Relaxed surfaces of Er2SbI2 (P-3m1)

Miller indices refer to the conventional cell with roughly a = 4.3 Å, c = 10.8 Å. A slab's termination, or an adsorbate's site, needn't be the most stable one. Unless it was free, the lattice is the bulk crystal's, which may come from another functional.

A (0001) slab (2 Er, 2 I and 1 Sb atoms), relaxed in r2SCAN+D4:
5
Lattice="4.2744 0 0 -2.1372 3.7017 0 0 0 22.4275" pbc="T T F"
I 0 2.468 7.639
Er 2.137 1.234 9.558
Sb 0 0 11.214
Er 0 2.468 12.869
I 2.137 1.234 14.789

A (10-11) slab (10 Er, 10 I and 5 Sb atoms), relaxed in r2SCAN+D4:
25
Lattice="4.2744 0 0 2.1372 11.3237 0 0 0 36.2742" pbc="T T F"
I 2.137 6.79 7.623
Er 4.274 7.568 9.646
Sb 2.137 9.106 10.995
I 4.274 5.025 11.185
Er 2.137 6.61 12.888
Er 4.274 9.865 12.908
I 4.274 0.148 14.537
I 2.137 3.925 14.625
Sb 4.274 7.6 14.684
Er 2.137 8.851 16.298
Er 4.274 5.263 16.453
Sb 2.137 6.483 18.137
I 4.274 10.284 18.087
I 4.274 2.682 18.188
Er 4.274 7.703 19.821
Er 2.137 4.116 19.976
Sb 4.274 5.367 21.591
I 2.137 9.041 21.649
I 2.137 1.495 21.738
Er 4.274 3.102 23.366
Er 2.137 6.356 23.386
I 4.274 7.942 25.089
Sb 2.137 3.86 25.279
Er 4.274 5.399 26.628
I 2.137 6.176 28.651

A (10-11) slab (14 Er, 14 I and 7 Sb atoms), relaxed in r2SCAN+D4:
35
Lattice="4.2744 0 0 2.1372 11.3237 0 0 0 43.2709" pbc="T T F"
I 2.139 6.867 7.624
Er 4.276 7.627 9.656
Sb 2.139 9.148 11.021
I 4.276 5.072 11.173
Er 2.138 6.63 12.9
Er 4.276 9.896 12.943
I 4.276 0.167 14.577
I 2.137 3.929 14.596
Sb 4.275 7.617 14.693
Er 2.138 8.857 16.315
Er 4.274 5.26 16.433
Sb 2.137 6.471 18.12
I 4.275 10.255 18.125
I 4.274 2.666 18.153
Er 4.274 7.638 19.821
Er 2.137 4.111 19.918
Sb 4.274 5.273 21.635
I 2.137 9.039 21.618
I 2.137 1.508 21.653
Er 4.275 2.908 23.45
Er 2.137 6.435 23.352
I 4.274 0.291 25.146
I 4.275 7.881 25.118
Sb 2.138 4.076 25.151
Er 4.274 5.287 26.838
Er 2.137 1.689 26.956
Sb 4.273 2.93 28.578
I 2.137 6.618 28.675
I 4.273 10.38 28.694
Er 4.273 0.651 30.328
Er 2.136 3.917 30.37
I 4.273 5.474 32.098
Sb 2.135 1.399 32.249
Er 4.272 2.92 33.615
I 2.135 3.68 35.647

A (10-10) slab (8 Er, 8 I and 4 Sb atoms), relaxed in r2SCAN+D4:
20
Lattice="4.2744 0 0 0 10.7016 0 0 0 31.3207" pbc="T T F"
I 2.137 7.563 7.489
Er 0 8.989 9.132
Sb 2.137 0.171 9.917
I 0 7.099 11.415
Er 0 1.511 11.487
I 2.137 3.58 12.462
Er 2.137 9.134 12.533
Sb 0 10.656 13.904
Er 2.137 1.706 14.981
I 2.137 7.143 15.021
I 0 3.559 16.3
Er 0 8.996 16.339
Sb 2.137 0.045 17.417
Er 0 1.568 18.788
I 0 7.121 18.859
Er 2.137 9.19 19.834
I 2.137 3.603 19.906
Sb 0 10.53 21.404
Er 2.137 1.713 22.189
I 0 3.138 23.831

A (02-21) slab (12 Er, 12 I and 6 Sb atoms), relaxed in r2SCAN+D4:
30
Lattice="4.2744 0 0 2.1372 21.7209 0 0 0 30.4803" pbc="T T F"
I 2.137 5.547 8.245
Er 4.274 7.078 9.787
I 2.137 16.395 10.117
Sb 2.137 9.015 10.435
Er 4.274 17.96 11.632
Er 4.274 10.527 11.847
I 4.274 5.341 12.195
Sb 2.137 19.901 12.269
I 2.137 12.589 12.799
Er 2.137 7.445 13.182
Er 4.274 21.407 13.686
I 4.274 16.237 14.039
Sb 4.274 9.111 14.318
I 4.274 1.756 14.637
Er 2.137 18.336 15.023
Er 2.137 10.775 15.458
I 2.137 5.635 15.844
Sb 4.274 20.001 16.162
I 4.274 12.875 16.441
Er 4.274 7.705 16.794
Er 2.137 21.666 17.298
I 2.137 16.522 17.682
Sb 2.137 9.211 18.212
I 2.137 2.05 18.285
Er 4.274 18.585 18.633
Er 4.274 11.152 18.849
Sb 2.137 20.096 20.045
I 2.137 12.717 20.364
Er 2.137 0.313 20.694
I 4.274 1.843 22.235

A (02-21) slab (18 Er, 18 I and 9 Sb atoms), relaxed in r2SCAN+D4:
45
Lattice="4.2744 0 0 2.1372 21.7209 0 0 0 35.9517" pbc="T T F"
I 2.137 5.062 8.1
Er 4.274 6.547 9.686
I 2.137 15.687 10.12
Sb 2.137 8.473 10.373
Er 4.274 17.257 11.632
Er 4.274 9.887 11.87
I 4.274 4.745 12.048
Sb 2.137 19.202 12.253
I 2.137 11.98 12.796
Er 2.137 6.841 13.054
Er 4.274 20.679 13.701
I 4.274 15.565 14.059
Sb 4.274 8.428 14.353
I 4.274 1.116 14.486
Er 2.137 17.687 15.005
Er 2.137 10.185 15.398
I 2.137 4.969 15.651
Sb 4.274 19.325 16.237
I 4.274 12.176 16.54
Er 4.274 6.895 16.851
Er 2.137 21.167 17.155
I 2.137 15.897 17.642
Sb 2.137 8.652 17.976
I 2.137 1.408 18.309
Er 4.274 17.859 18.797
Er 4.274 10.41 19.101
I 4.274 5.129 19.412
Sb 2.137 19.701 19.714
I 2.137 12.336 20.301
Er 2.137 7.12 20.554
Er 4.274 21.339 20.946
I 4.274 16.189 21.466
Sb 4.274 8.877 21.599
I 4.274 1.74 21.892
Er 2.137 18.347 22.25
Er 2.137 10.464 22.898
I 2.137 5.325 23.155
Sb 4.274 19.824 23.698
I 4.274 12.56 23.904
Er 4.274 7.418 24.082
Er 4.274 0.048 24.32
Sb 2.137 8.832 25.579
I 2.137 1.618 25.831
Er 4.274 10.758 26.265
I 2.137 12.243 27.851

A (01-11) slab (10 Er, 10 I and 5 Sb atoms), relaxed in r2SCAN+D4:
25
Lattice="4.2744 0 0 -2.1372 11.3237 0 0 0 31.6012" pbc="T T F"
I 2.137 7.416 7.445
Er 0 9.337 8.482
Sb 0 0.055 8.557
Er 2.137 1.842 9.589
I 0 4.116 9.877
I 0 8.314 11.26
Er 2.137 10.599 11.599
Sb 2.137 1.168 12.39
Er 0 3.145 12.885
I 2.137 5.373 13.415
I 2.137 9.564 14.625
Er 2.137 0.418 15.223
Sb 0 2.42 15.801
Er 2.137 4.423 16.378
I 0 6.6 16.977
I 0 10.791 18.186
Er 0 1.695 18.717
Sb 2.137 3.673 19.212
Er 0 5.565 20.002
I 2.137 7.85 20.341
I 0 0.724 21.725
Er 2.137 2.998 22.012
Sb 0 4.785 23.044
Er 2.137 6.827 23.119
I 0 8.748 24.156

A (01-13) slab (12 Er, 12 I and 6 Sb atoms), relaxed in r2SCAN+D4:
30
Lattice="4.2744 0 0 -2.1372 15.4223 0 0 0 29.845" pbc="T T F"
I 0 4.128 7.592
Sb 2.137 15.335 8.275
Er 2.137 1.977 8.384
I 2.137 11.298 9.057
Er 0 13.48 9.13
I 2.137 6.876 10.202
Er 0 4.646 10.714
Sb 2.137 2.661 11.176
Er 0 0.618 11.337
I 0 13.848 12.067
I 0 9.568 12.73
Er 2.137 7.359 13.296
Sb 0 5.318 13.642
Er 2.137 3.274 14.037
I 0 1.063 14.492
I 2.137 12.265 15.353
Er 0 10.053 15.808
Sb 2.137 8.009 16.203
Er 0 5.968 16.549
I 2.137 3.759 17.115
I 0 14.902 17.778
Er 2.137 12.71 18.508
Sb 0 10.667 18.669
Er 2.137 8.681 19.131
I 0 6.451 19.643
Er 0 15.27 20.714
I 0 2.029 20.788
Er 0 11.351 21.461
Sb 2.137 13.415 21.57
I 2.137 9.199 22.253

A (01-12) slab (10 Er, 10 I and 5 Sb atoms), relaxed in r2SCAN+D4:
25
Lattice="4.2744 0 0 0 13.0128 0 0 0 27.6013" pbc="T T F"
I 2.137 6.757 7.465
Sb 2.137 10.874 7.469
I 2.137 2.129 7.637
Er 0 8.885 7.95
Er 0 12.875 7.984
Er 2.137 10.96 10.605
I 0 4.318 10.692
Er 2.137 2.03 10.799
I 0 8.667 10.902
Sb 0 12.999 10.861
Er 0 0.028 13.796
Sb 2.137 2.106 13.801
Er 0 4.184 13.806
I 2.137 6.442 13.809
I 2.137 10.782 13.792
Sb 0 4.226 16.74
I 0 8.557 16.699
Er 2.137 2.182 16.802
I 0 12.907 16.909
Er 2.137 6.265 16.996
Er 0 4.35 19.618
Er 0 8.339 19.651
I 2.137 2.083 19.964
Sb 2.137 6.351 20.133
I 2.137 10.468 20.137

A (02-21) slab (12 Er, 12 I and 6 Sb atoms), relaxed in r2SCAN+D4:
30
Lattice="4.2744 0 0 -2.1372 21.7209 0 0 0 28.0442" pbc="T T F"
I 2.137 7.612 7.557
Er 0 9.322 8.901
Sb 2.137 11.321 9.321
I 0 18.671 9.268
Er 0 12.978 10.561
Er 2.137 20.399 10.596
Sb 2.137 0.678 11.009
I 2.137 15.128 11.275
I 0 7.874 11.489
Er 0 2.332 12.248
Er 2.137 10.069 12.228
I 2.137 4.487 12.972
Sb 0 11.847 13.174
I 2.137 18.975 13.191
Er 0 21.164 13.925
Er 2.137 13.625 14.119
Sb 0 1.222 14.871
I 0 15.814 14.853
I 2.137 8.582 15.072
Er 2.137 2.999 15.816
Er 0 10.736 15.796
I 0 5.194 16.556
I 0 19.662 16.769
Sb 2.137 12.39 17.035
Er 0 14.39 17.448
Er 0 0.09 17.483
Sb 2.137 1.747 18.724
I 2.137 16.118 18.776
Er 0 3.746 19.143
I 2.137 5.457 20.488

A (02-23) slab (14 Er, 14 I and 7 Sb atoms), relaxed in r2SCAN+D4:
35
Lattice="4.2744 0 0 -2.1372 24.1126 0 0 0 26.2265" pbc="T T F"
I 2.137 7.143 7.402
Sb 2.137 11.219 7.962
Er 0 9.189 8.165
I 2.137 15.434 8.596
Er 0 13.144 8.723
I 2.137 20.038 9.084
Sb 0 0.011 9.605
Er 0 22.09 9.819
Er 2.137 1.972 10.277
I 0 4.242 10.299
I 0 8.6 11.062
Er 2.137 10.918 11.091
Sb 0 12.907 11.589
Er 2.137 14.962 11.707
I 0 17.215 12.005
I 0 21.525 12.725
Er 2.137 23.835 12.758
Sb 2.137 1.705 13.113
Er 0 3.688 13.468
I 2.137 5.997 13.501
I 2.137 10.307 14.222
Er 0 12.561 14.519
Sb 2.137 14.616 14.637
Er 0 16.604 15.135
I 2.137 18.922 15.164
Er 2.137 1.438 15.949
I 2.137 23.28 15.927
Er 2.137 5.432 16.407
Sb 0 3.399 16.622
I 0 7.484 17.143
Er 2.137 14.379 17.503
I 0 12.088 17.63
Er 2.137 18.334 18.062
Sb 0 16.303 18.264
I 0 20.38 18.824

A (03-32) slab (18 Er, 18 I and 9 Sb atoms), relaxed in r2SCAN+D4:
45
Lattice="4.2744 0 0 0 32.9473 0 0 0 28.1021" pbc="T T F"
I 2.137 7.384 8.579
I 0 18.465 8.977
I 2.137 29.578 9.336
Er 0 9.25 9.706
Sb 2.137 11.28 9.898
Er 2.137 20.335 10.099
Sb 0 22.367 10.278
Er 0 31.444 10.463
Sb 2.137 0.528 10.648
Er 0 13.064 10.948
Er 2.137 24.156 11.319
I 2.137 15.276 11.414
Er 0 2.312 11.693
I 0 26.371 11.777
I 2.137 4.525 12.162
I 0 8.126 12.443
I 2.137 19.23 12.843
Er 2.137 10.377 12.934
I 0 30.336 13.205
Er 0 21.48 13.319
Sb 0 12.246 13.676
Er 2.137 32.586 13.688
Sb 2.137 23.351 14.051
Sb 0 1.509 14.426
Er 2.137 14.116 14.414
Er 0 25.222 14.783
I 0 16.367 14.897
Er 2.137 3.378 15.168
I 2.137 27.472 15.259
I 0 5.629 15.659
I 2.137 9.23 15.94
I 0 20.331 16.325
Er 0 11.443 16.409
I 2.137 31.427 16.688
Er 2.137 22.546 16.784
Er 0 0.691 17.154
Sb 2.137 13.227 17.454
Er 0 15.258 17.639
Sb 0 24.335 17.824
Er 2.137 26.368 18.003
Sb 2.137 2.475 18.204
Er 0 4.505 18.396
I 2.137 17.124 18.766
I 0 28.237 19.125
I 2.137 6.371 19.523

A (01-17) slab (16 Er, 16 I and 8 Sb atoms), relaxed in r2SCAN+D4:
40
Lattice="4.2744 0 0 -2.1372 28.0348 0 0 0 29.8934" pbc="T T F"
I 0 3.479 7.714
I 2.137 6.983 9.114
Er 2.137 1.773 9.247
Sb 2.137 27.856 9.904
Er 0 5.109 10.427
I 0 10.422 10.488
Er 0 26.447 11.38
Sb 2.137 3.435 11.594
Er 2.137 8.569 11.815
I 2.137 13.864 11.851
I 2.137 24.379 12.073
Er 0 1.594 12.499
Sb 0 6.804 12.896
Er 0 12.014 13.183
I 0 17.297 13.188
Er 2.137 5.058 14.032
I 0 27.861 13.984
Sb 2.137 10.252 14.263
Er 2.137 15.456 14.545
I 2.137 20.78 14.617
I 0 3.17 15.276
Er 0 8.493 15.348
Sb 0 13.698 15.631
Er 0 18.892 15.861
I 0 24.124 15.909
I 2.137 6.653 16.705
Er 2.137 11.936 16.71
Sb 2.137 17.146 16.997
Er 2.137 22.356 17.394
I 2.137 27.605 17.821
I 0 10.085 18.042
Er 0 15.381 18.078
Sb 0 20.515 18.3
Er 0 25.537 18.513
I 2.137 13.527 19.406
Er 2.137 18.841 19.466
Sb 2.137 24.129 19.989
Er 0 22.177 20.647
I 0 16.966 20.779
I 2.137 20.471 22.179
